Relaxed surfaces of LaAcAl2O6 (Fm-3m)

Miller indices refer to the conventional cell with roughly a = 7.7 Å. A slab's termination, or an adsorbate's site, needn't be the most stable one. Unless it was free, the lattice is the bulk crystal's, which may come from another functional.

A (310) slab (9 Ac, 18 Al, 9 La and 54 O atoms), relaxed in r2SCAN:
90
Lattice="7.6522 0 0 0 12.0991 0 0 0 26.6892" pbc="T T F"
O 5.799 5.847 8.028
O 5.69 11.613 8.154
O 3.5 1.029 8.426
O 0.148 1.117 8.382
Al 5.973 1.217 8.582
Ac 3.926 7.243 8.626
La 7.487 7.157 8.737
Al 1.837 1.432 8.757
O 5.767 2.945 9.011
O 5.775 8.812 9.033
O 1.973 9.23 9.073
O 1.839 3.06 9.4
Al 5.751 4.71 9.493
La 3.925 11.019 9.507
Ac 7.608 10.836 9.585
O 0.034 4.924 9.735
O 3.783 4.924 9.695
Al 1.909 4.784 9.912
O 1.895 6.66 10.006
O 1.826 0.411 10.27
O 5.829 0.765 10.397
O 5.705 6.639 10.519
Ac 3.883 2.434 10.859
O 0.02 8.437 10.91
O 3.816 8.419 10.898
Al 1.935 8.531 10.873
Al 5.719 8.489 10.948
La 7.597 2.475 10.957
O 5.728 10.323 11.317
O 5.756 4.101 11.457
O 1.955 4.439 11.668
O 1.862 10.221 11.7
O 3.831 -0.001 12.068
Al 1.902 12.093 12.102
Al 5.746 12.062 12.106
La 3.875 6.054 12.176
Ac 7.627 6.066 12.187
O 7.64 12.056 12.161
O 1.882 1.872 12.543
O 1.968 7.69 12.658
O 5.743 8.039 12.81
O 5.711 1.764 12.874
Al 1.937 3.63 13.345
O 3.842 3.63 13.345
Al 5.721 3.63 13.345
O 7.636 3.63 13.345
La 0.027 9.679 13.345
Ac 3.79 9.679 13.345
O 5.711 5.495 13.815
O 5.743 11.32 13.88
O 1.968 11.669 14.031
O 1.882 5.387 14.147
La 3.875 1.206 14.513
Ac 7.627 1.194 14.502
O 7.64 7.303 14.528
Al 1.902 7.265 14.587
O 3.831 7.26 14.621
Al 5.746 7.297 14.583
O 1.955 2.82 15.021
O 1.862 9.138 14.989
O 5.756 3.158 15.232
O 5.728 9.036 15.372
La 7.597 4.784 15.733
Al 5.719 10.869 15.741
Ac 3.883 4.825 15.83
Al 1.935 10.828 15.817
O 0.02 10.921 15.779
O 3.816 10.94 15.791
O 5.705 0.62 16.17
O 5.829 6.495 16.292
O 1.826 6.849 16.419
O 1.895 0.599 16.683
Al 1.909 2.475 16.777
O 0.034 2.335 16.954
O 3.783 2.336 16.994
Ac 7.608 8.523 17.105
Al 5.751 2.549 17.196
La 3.925 8.339 17.182
O 1.839 4.199 17.289
O 1.973 10.128 17.616
O 5.767 4.315 17.678
O 5.775 10.547 17.656
Al 1.837 5.827 17.932
La 7.487 0.103 17.952
Ac 3.926 0.017 18.063
Al 5.973 6.043 18.108
O 0.148 6.142 18.307
O 3.5 6.23 18.264
O 5.69 7.746 18.535
O 5.799 1.412 18.661
